Relaxed structures: I4/mcm CuAl2(101) on P63/mmc MoSe2(0001)

3 cells of CuAl2(101) on 7 of MoSe2(0001), with [010] along [1-100]; the film is strained by +0.7% and −4.3% in the plane and +2.2% along its normal. The learned potential PET-MAD placed the film on the substrate, for up to three pairs of terminations. DFT then relaxed up to 6 Å on each side of the interface, with the rest of the substrate held and the rest of the film rigid, and the same atoms of each slab alone.

The interface (42 Al, 21 Cu, 28 Mo and 56 Se atoms), relaxed in r2SCAN+rVV10:
147
Lattice="0 5.733 0 -11.5849 -2.8665 0 0 0 50.4" pbc="T T F"
Se -9.925 -1.911 6.602
Se -11.58 0.955 6.602
Se -8.27 0.955 6.602
Se -4.96 0.955 6.602
Se -1.65 0.955 6.602
Se -6.615 3.822 6.602
Se -3.305 3.822 6.602
Mo -11.582 -0.956 8.257
Mo -8.272 -0.956 8.257
Mo -4.962 -0.956 8.257
Mo -9.927 1.91 8.257
Mo -6.617 1.91 8.257
Mo -3.307 1.91 8.257
Mo -1.652 4.777 8.257
Se -9.928 -1.912 9.906
Se -11.583 0.954 9.906
Se -8.273 0.954 9.906
Se -4.963 0.954 9.906
Se -1.653 0.954 9.906
Se -6.617 3.821 9.906
Se -3.308 3.821 9.906
Se -8.275 -0.956 13.19
Se -4.965 -0.956 13.19
Se -9.93 1.911 13.19
Se -6.62 1.911 13.19
Se -3.31 1.911 13.19
Se 0 1.911 13.19
Se -1.655 4.777 13.19
Mo -9.93 -1.911 14.85
Mo -8.275 0.955 14.85
Mo -4.965 0.956 14.85
Mo -1.655 0.956 14.85
Mo -6.62 3.822 14.85
Mo -3.31 3.822 14.85
Mo 0 3.822 14.85
Se -8.275 -0.956 16.509
Se -4.965 -0.956 16.509
Se -9.93 1.911 16.509
Se -6.62 1.911 16.509
Se -3.31 1.911 16.509
Se 0 1.911 16.509
Se -1.655 4.777 16.509
Se -9.93 -1.911 19.753
Se -8.275 0.955 19.753
Se -4.965 0.956 19.753
Se -1.655 0.956 19.753
Se -6.62 3.822 19.753
Se -3.31 3.822 19.753
Se 0 3.822 19.753
Mo -8.275 -0.956 21.413
Mo -4.965 -0.956 21.413
Mo -9.93 1.911 21.413
Mo -6.62 1.911 21.413
Mo -3.31 1.911 21.413
Mo 0 1.911 21.413
Mo -1.655 4.777 21.413
Se -9.93 -1.911 23.072
Se -8.275 0.955 23.072
Se -4.965 0.956 23.072
Se -1.655 0.956 23.072
Se -6.62 3.822 23.072
Se -3.31 3.822 23.072
Se 0 3.822 23.072
Se -11.577 -0.937 26.237
Se -4.976 -0.943 26.209
Se -6.639 1.923 26.235
Se -3.314 1.928 26.209
Se -1.641 4.791 26.217
Se -8.282 -0.937 26.262
Se -9.927 1.938 26.264
Mo -9.944 -1.885 27.915
Mo -8.273 0.973 27.915
Mo -4.968 0.962 27.86
Mo -1.659 0.973 27.872
Mo -6.603 3.837 27.892
Mo -3.316 3.849 27.86
Mo -0.009 3.837 27.894
Se -3.315 1.933 29.506
Se -1.679 4.799 29.544
Se -8.234 -0.943 29.583
Se -4.944 -0.935 29.556
Se -9.954 1.943 29.595
Se -6.595 1.929 29.559
Se -0.052 1.936 29.575
Al -7.18 -0.456 32.023
Al -3.019 2.635 31.99
Cu -0.628 1.676 32.107
Al -10.845 2.518 32.065
Cu -4.608 4.53 32.074
Cu -8.432 1.632 32.279
Al -2.219 -0.309 32.477
Al -6.126 2.533 32.554
Al -9.957 -0.339 32.727
Al -4.542 0.749 33.754
Al -0.741 3.63 33.786
Al -8.402 3.566 33.871
Cu -6.063 -1.182 34.12
Cu -2.222 1.66 34.101
Cu -9.963 1.681 34.202
Al -3.78 3.643 34.423
Al -11.514 -2.067 34.483
Al -7.621 0.772 34.499
Al -9.931 -0.307 35.705
Al -2.242 -0.302 35.672
Al -6.061 2.571 35.677
Cu -11.491 1.674 36.043
Cu -3.744 1.684 36.026
Cu -7.583 -1.199 36.051
Al -5.255 -0.292 36.357
Al -9.133 2.557 36.411
Al -1.413 2.555 36.356
Al -11.445 -2.093 37.63
Al -7.583 0.773 37.63
Al -3.722 3.64 37.63
Cu -9.111 -1.201 37.944
Cu -5.25 1.666 37.944
Cu -1.388 4.532 37.944
Al -10.64 0.774 38.258
Al -2.917 0.774 38.258
Al -6.778 3.64 38.258
Al -5.242 -0.294 39.536
Al -9.104 2.572 39.536
Al -1.381 2.572 39.536
Cu -10.623 -1.187 39.837
Cu -6.762 1.68 39.837
Cu -2.9 4.546 39.837
Al -8.279 -0.299 40.181
Al -4.417 2.567 40.181
Al -0.555 5.434 40.181
Al -10.574 0.749 41.436
Al -2.851 0.749 41.436
Al -6.712 3.615 41.436
Cu -8.298 1.696 41.732
Cu -0.575 1.696 41.732
Cu -4.437 4.562 41.732
Al -9.855 -2.083 42.109
Al -5.994 0.784 42.109
Al -2.132 3.651 42.109
Al -8.332 -0.166 43.407
Al -4.47 2.7 43.407
Al -0.608 5.567 43.407
Cu -6.062 -1.182 43.73
Cu -9.924 1.685 43.73
Cu -2.2 1.685 43.73
Al -3.947 0.026 43.899
Al -7.808 2.892 43.899
Al -0.085 2.892 43.899

The strained slab of I4/mcm CuAl2(101) alone (42 Al and 21 Cu atoms), relaxed in r2SCAN+rVV10:
63
Lattice="0 5.733 0 -11.5849 -2.8665 0 0 0 25.6" pbc="T T F"
Al -6.681 -0.04 6.77
Al -10.543 2.826 6.77
Al -2.819 2.827 6.77
Cu -8.363 1.699 7.015
Cu -0.64 1.7 7.015
Cu -4.501 4.566 7.015
Al -9.938 -0.181 7.301
Al -2.215 -0.181 7.302
Al -6.077 2.686 7.302
Al -8.419 -2.058 8.598
Al -4.558 0.809 8.598
Al -0.696 3.675 8.598
Cu -6.086 -1.167 8.997
Cu -9.947 1.7 8.997
Cu -2.224 1.7 8.997
Al -11.511 -2.091 9.263
Al -7.649 0.776 9.263
Al -3.788 3.642 9.263
Al -9.948 -0.29 10.534
Al -2.225 -0.29 10.534
Al -6.086 2.577 10.534
Cu -7.613 -1.171 10.889
Cu -11.475 1.696 10.889
Cu -3.751 1.696 10.889
Al -5.26 -0.288 11.199
Al -9.122 2.578 11.199
Al -1.399 2.578 11.199
Al -11.449 -2.074 12.485
Al -7.588 0.792 12.485
Al -3.726 3.659 12.485
Cu -9.116 -1.182 12.798
Cu -5.254 1.684 12.798
Cu -1.392 4.551 12.798
Al -10.644 0.792 13.113
Al -2.921 0.792 13.113
Al -6.782 3.659 13.113
Al -5.247 -0.276 14.391
Al -9.108 2.591 14.391
Al -1.385 2.591 14.391
Cu -10.627 -1.168 14.691
Cu -6.766 1.699 14.691
Cu -2.904 4.565 14.691
Al -8.283 -0.281 15.036
Al -4.421 2.586 15.036
Al -0.559 5.452 15.036
Al -10.578 0.767 16.291
Al -2.855 0.767 16.291
Al -6.716 3.634 16.291
Cu -8.302 1.715 16.587
Cu -0.579 1.715 16.587
Cu -4.441 4.581 16.587
Al -9.86 -2.064 16.963
Al -5.998 0.803 16.963
Al -2.136 3.669 16.963
Al -8.336 -0.148 18.262
Al -0.613 -0.148 18.262
Al -4.474 2.719 18.262
Cu -6.066 -1.163 18.584
Cu -9.928 1.704 18.584
Cu -2.205 1.704 18.584
Al -3.951 0.044 18.754
Al -7.813 2.911 18.754
Al -0.089 2.911 18.754
